Relaxed surfaces of LuHf7NiRh4Ir3Bi8 (R3m)

Miller indices refer to the conventional cell with roughly a = 9.0 Å, c = 22.1 Å. A slab's termination, or an adsorbate's site, needn't be the most stable one. Unless it was free, the lattice is the bulk crystal's, which may come from another functional.

A (01-12) slab (16 Bi, 14 Hf, 6 Ir, 2 Lu, 2 Ni and 8 Rh atoms), relaxed in r2SCAN+rVV10 with the first 20 atoms held:
48
Lattice="9.0026 0 0 0 9.0063 0 0 0 28.0033" pbc="T T F"
Hf 4.509 0 12.372
Hf 8.994 0 12.388
Bi 2.269 2.247 12.411
Bi 6.735 2.31 12.424
Hf 0.008 4.503 12.394
Lu 4.486 4.503 12.384
Bi 6.735 6.696 12.424
Bi 2.269 6.759 12.411
Rh 2.245 0 13.983
Ir 6.746 0 13.987
Rh 2.196 4.503 14.031
Ni 6.793 4.503 14.016
Bi 4.541 4.503 15.525
Bi 8.94 4.503 15.535
Bi 0.021 0 15.588
Bi 4.466 0 15.554
Hf 6.753 2.247 15.584
Hf 2.237 2.271 15.584
Hf 2.237 6.735 15.584
Hf 6.753 6.759 15.584
Rh 6.777 0 7.902
Ir 2.281 4.503 7.994
Bi 4.215 0 8.891
Bi 8.701 4.503 8.937
Bi 0.291 0 8.962
Bi 4.848 4.503 8.964
Hf 6.747 2.004 9.352
Hf 2.258 2.432 9.366
Hf 2.258 6.575 9.366
Hf 6.747 7.003 9.352
Rh 4.527 2.158 10.798
Ir 8.99 2.263 10.833
Ir 8.99 6.743 10.833
Rh 4.527 6.848 10.798
Ir 4.514 2.261 17.111
Rh 8.976 2.307 17.132
Ir 4.514 6.745 17.111
Rh 8.976 6.699 17.132
Hf 4.461 0 18.615
Hf 4.65 4.503 18.625
Hf 8.798 4.503 18.623
Lu 0.126 0 18.697
Bi 6.726 2.014 18.99
Bi 2.278 2.446 19
Bi 2.278 6.561 19
Bi 6.726 6.992 18.99
Ni 2.443 0 19.905
Rh 6.739 4.503 20.013

A (11-20) slab (24 Bi, 21 Hf, 9 Ir, 3 Lu, 3 Ni and 12 Rh atoms), relaxed in r2SCAN+rVV10:
72
Lattice="9.0026 0 0 -0.0074 12.7343 0 0 0 28.867" pbc="T T F"
Bi 6.733 12.692 7.552
Bi 2.278 0.033 7.705
Rh 0.016 11.038 7.818
Hf 2.268 9.63 7.886
Hf 6.739 9.583 7.912
Ir 4.5 11.079 7.927
Bi 0.086 3.277 9.694
Bi 4.408 3.263 9.661
Lu 0.003 0.078 9.888
Hf 4.483 0.061 9.948
Rh 6.67 1.61 9.932
Hf 4.536 6.312 9.936
Rh 2.243 7.938 9.939
Ir 6.748 7.894 9.947
Ni 2.321 1.608 10
Hf 8.971 6.325 9.973
Bi 0.012 9.516 10.026
Bi 4.479 9.456 10.062
Bi 2.23 0.033 12.143
Hf 2.256 3.168 12.117
Hf 6.746 3.17 12.064
Rh 4.514 4.748 12.059
Bi 6.769 0.027 12.181
Ir 8.993 4.794 12.153
Bi 2.272 6.355 12.177
Hf 2.234 9.571 12.224
Hf 6.751 9.561 12.204
Ir 4.495 11.146 12.225
Bi 6.73 6.383 12.275
Rh 8.995 11.119 12.257
Hf 0.01 0.024 14.434
Hf 4.492 0.033 14.434
Ir 2.244 1.609 14.434
Rh 6.755 1.585 14.434
Bi 4.535 3.209 14.434
Bi 8.966 3.185 14.434
Lu 4.478 6.331 14.434
Hf 0.005 6.352 14.434
Rh 2.19 8.003 14.434
Ni 6.791 8 14.434
Bi 4.54 9.484 14.434
Bi 8.936 9.514 14.434
Bi 6.73 6.383 16.592
Hf 2.234 9.571 16.643
Ir 4.495 11.146 16.642
Rh 8.995 11.119 16.61
Bi 2.23 0.033 16.724
Bi 6.769 0.027 16.686
Ir 8.993 4.794 16.714
Bi 2.272 6.355 16.69
Hf 6.751 9.561 16.663
Hf 2.256 3.168 16.75
Hf 6.746 3.17 16.803
Rh 4.514 4.748 16.808
Bi 0.012 9.516 18.841
Bi 4.479 9.456 18.805
Hf 4.483 0.061 18.919
Ni 2.321 1.608 18.867
Rh 6.67 1.61 18.935
Hf 4.536 6.312 18.931
Hf 8.971 6.325 18.894
Rh 2.243 7.938 18.928
Ir 6.748 7.894 18.92
Lu 0.003 0.078 18.979
Bi 0.086 3.277 19.173
Bi 4.408 3.263 19.206
Ir 4.5 11.079 20.94
Hf 2.268 9.63 20.981
Hf 6.739 9.583 20.955
Rh 0.016 11.038 21.049
Bi 2.278 0.033 21.162
Bi 6.733 12.692 21.315

A (01-12) slab (16 Bi, 14 Hf, 6 Ir, 2 Lu, 2 Ni and 8 Rh atoms), relaxed in r2SCAN+rVV10 with the first 24 atoms held:
48
Lattice="9.0026 0 0 0 9.0063 0 0 0 26.4154" pbc="T T F"
Ir 4.496 2.248 10.803
Rh 0.002 2.31 10.769
Rh 0.002 6.696 10.769
Ir 4.496 6.758 10.803
Hf 4.506 0 12.398
Lu 8.983 0 12.388
Bi 2.23 2.193 12.428
Bi 6.767 2.256 12.415
Hf 0.004 4.503 12.376
Hf 4.489 4.503 12.392
Bi 2.23 6.813 12.428
Bi 6.767 6.75 12.415
Ni 2.288 0 14.02
Rh 6.693 0 14.036
Ir 2.241 4.503 13.991
Rh 6.742 4.503 13.987
Bi 0.036 0 15.529
Bi 4.435 0 15.539
Hf 6.734 2.232 15.588
Hf 2.248 2.256 15.588
Bi 4.519 4.503 15.592
Bi 8.963 4.503 15.559
Hf 2.248 6.75 15.588
Hf 6.734 6.775 15.588
Rh 2.232 0 7.773
Rh 2.264 4.503 7.813
Ir 6.766 0 7.874
Ni 6.742 4.503 7.923
Bi 8.943 4.503 9.047
Bi 4.441 0 9.124
Bi 4.561 4.503 9.074
Bi 0.057 0 9.185
Hf 2.247 2.303 9.228
Hf 2.247 6.703 9.228
Hf 6.752 2.2 9.261
Hf 6.752 6.806 9.261
Rh 4.496 2.186 17.143
Ir 0.002 2.254 17.13
Ir 0.002 6.752 17.13
Rh 4.496 6.821 17.143
Hf 4.72 0 18.587
Hf 8.814 0 18.597
Hf 0.15 4.503 18.605
Lu 4.291 4.503 18.719
Bi 2.214 2.1 19.012
Bi 6.77 2.324 18.983
Bi 6.77 6.683 18.983
Bi 2.214 6.906 19.012

A (10-14) slab (24 Bi, 21 Hf, 9 Ir, 3 Lu, 3 Ni and 12 Rh atoms), relaxed in r2SCAN+rVV10 with the first 24 atoms held:
72
Lattice="9.0063 0 0 0 12.7343 0 0 0 26.596" pbc="T T F"
Bi 2.256 0.02 12.145
Bi 6.75 0.02 12.145
Ni 4.503 7.993 12.121
Rh 0 1.641 12.217
Rh 4.503 1.592 12.168
Hf 2.232 3.193 12.176
Hf 6.775 3.193 12.176
Bi 2.31 6.4 12.18
Bi 6.696 6.4 12.18
Ir 0 7.964 12.169
Hf 2.247 9.56 12.16
Hf 6.759 9.56 12.16
Hf 0 0.004 14.406
Hf 4.503 -0.001 14.423
Bi 4.503 3.198 14.391
Rh 2.193 4.742 14.409
Rh 6.814 4.742 14.409
Hf 0 6.35 14.406
Lu 4.503 6.361 14.43
Bi 0 9.532 14.448
Bi 4.503 9.503 14.372
Ir 2.248 11.144 14.416
Ir 6.758 11.144 14.416
Bi 0 3.146 14.475
Bi 2.248 6.2 7.357
Bi 6.758 6.2 7.357
Bi 2.206 12.637 7.395
Bi 6.8 12.637 7.395
Ni 0 1.649 7.805
Ir 4.503 1.635 7.845
Hf 2.26 3.108 7.822
Hf 6.746 3.108 7.822
Rh 0 7.97 7.822
Rh 4.503 7.964 7.816
Hf 2.259 9.445 7.839
Hf 6.747 9.445 7.839
Lu 0 0.032 9.833
Hf 4.503 0.011 9.847
Hf 4.503 6.391 9.83
Bi 0 3.189 9.93
Ir 2.255 4.766 9.907
Ir 6.751 4.766 9.907
Hf 0 6.405 9.858
Bi 0 9.612 9.947
Rh 2.308 11.071 9.897
Rh 6.698 11.071 9.897
Bi 4.503 3.223 10.019
Bi 4.503 9.53 10.008
Ni 0 1.618 16.639
Bi 2.259 6.447 16.585
Bi 6.747 6.447 16.585
Bi 2.148 0.073 16.653
Bi 6.859 0.073 16.653
Ir 4.503 1.55 16.669
Hf 2.259 3.208 16.713
Hf 6.747 3.208 16.713
Rh 0 7.937 16.667
Rh 4.503 8.018 16.732
Hf 2.273 9.602 16.735
Hf 6.734 9.602 16.735
Ir 2.272 4.758 18.715
Ir 6.734 4.758 18.715
Hf 0 6.227 18.717
Hf 4.503 6.248 18.749
Hf 4.503 12.582 18.707
Rh 2.342 11.086 18.758
Rh 6.664 11.086 18.758
Lu 0 12.557 18.922
Bi 0 2.976 19.115
Bi 0 9.291 19.211
Bi 4.503 2.966 19.259
Bi 4.503 9.303 19.297

A (10-11) slab (16 Bi, 14 Hf, 6 Ir, 2 Lu, 2 Ni and 8 Rh atoms), relaxed in r2SCAN+rVV10 with the first 24 atoms held:
48
Lattice="9.0026 0 0 -4.4976 7.7986 0 0 0 28.179" pbc="T T F"
Bi 6.774 1.287 11.348
Bi 2.237 1.24 11.392
Bi -0.055 5.232 11.386
Bi 4.548 5.241 11.392
Ir 4.504 2.599 12.285
Rh 0.009 2.663 12.254
Ni -2.202 6.473 12.263
Rh 2.203 6.46 12.254
Lu 8.991 0.007 13.206
Hf -2.242 3.89 13.2
Hf 2.244 3.904 13.18
Hf 0.015 7.797 13.2
Bi 0.028 2.589 15.032
Bi -2.26 6.506 14.973
Bi 2.276 6.48 15.032
Bi 4.473 2.616 15.052
Ir 4.504 0.002 15.956
Rh 2.252 3.9 15.959
Ir 6.753 3.896 15.956
Rh -4.488 7.793 16.027
Hf 2.244 1.281 16.889
Hf 6.761 1.295 16.869
Hf -0.002 5.201 16.88
Hf 4.516 5.215 16.889
Bi 4.509 0.001 7.743
Bi 8.994 0.005 7.724
Bi 2.25 3.901 7.724
Bi 6.757 3.892 7.743
Rh 6.756 1.298 8.638
Ir 2.247 1.296 8.665
Rh 0 5.201 8.65
Ir 4.505 5.204 8.665
Hf 0.012 2.612 9.506
Hf 4.494 2.605 9.511
Hf -2.245 6.498 9.488
Hf 2.249 6.484 9.506
Bi 8.954 0.028 18.741
Bi 4.553 0.075 18.743
Bi 6.715 3.817 18.743
Bi 2.298 3.873 18.72
Rh 2.213 1.257 19.646
Ni 6.8 1.272 19.639
Rh 4.522 5.253 19.646
Ir -0.001 5.201 19.693
Hf -0.02 2.607 20.412
Hf -2.227 6.487 20.427
Hf 2.236 6.514 20.412
Lu 4.511 2.595 20.688

A (0001) slab (16 Bi, 14 Hf, 6 Ir, 2 Lu, 2 Ni and 8 Rh atoms), relaxed in r2SCAN+rVV10 with the first 24 atoms held:
48
Lattice="9.0063 0 0 -4.5032 7.7997 0 0 0 28.1353" pbc="T T F"
Bi 4.503 2.6 11.261
Bi 0 2.605 11.36
Bi -2.247 6.497 11.36
Bi 2.247 6.497 11.36
Rh 2.31 1.334 12.236
Rh 6.696 1.334 12.236
Rh 4.503 5.132 12.236
Rh 0 5.2 12.248
Lu 0 0 13.154
Hf 4.503 0.023 13.166
Hf 2.271 3.888 13.166
Hf 6.735 3.888 13.166
Bi 2.193 1.266 15.013
Bi 6.813 1.266 15.013
Bi 0 5.2 14.969
Bi 4.503 5.267 15.013
Ir -2.248 3.902 15.925
Ir 2.248 3.902 15.925
Ir 0 7.796 15.925
Ni 0 0 15.98
Hf 4.503 2.6 16.837
Hf 0 2.605 16.853
Hf -2.247 6.497 16.853
Hf 2.247 6.497 16.853
Bi 0 0 7.626
Bi 4.503 0.075 7.719
Bi 2.317 3.862 7.719
Bi 6.69 3.862 7.719
Ir 0 2.601 8.616
Ir -2.25 6.499 8.616
Ir 2.25 6.499 8.616
Ni 4.503 2.6 8.652
Hf 2.25 1.299 9.469
Hf 6.756 1.299 9.469
Hf 0 5.2 9.452
Hf 4.503 5.202 9.469
Bi 0 0 18.597
Bi -2.234 3.91 18.723
Bi 2.234 3.91 18.723
Bi 0 7.779 18.723
Rh 0 2.524 19.603
Rh 4.503 2.6 19.632
Rh -2.317 6.538 19.603
Rh 2.317 6.538 19.603
Hf 2.235 1.291 20.404
Hf 6.771 1.291 20.404
Hf 4.503 5.218 20.404
Lu 0 5.2 20.637
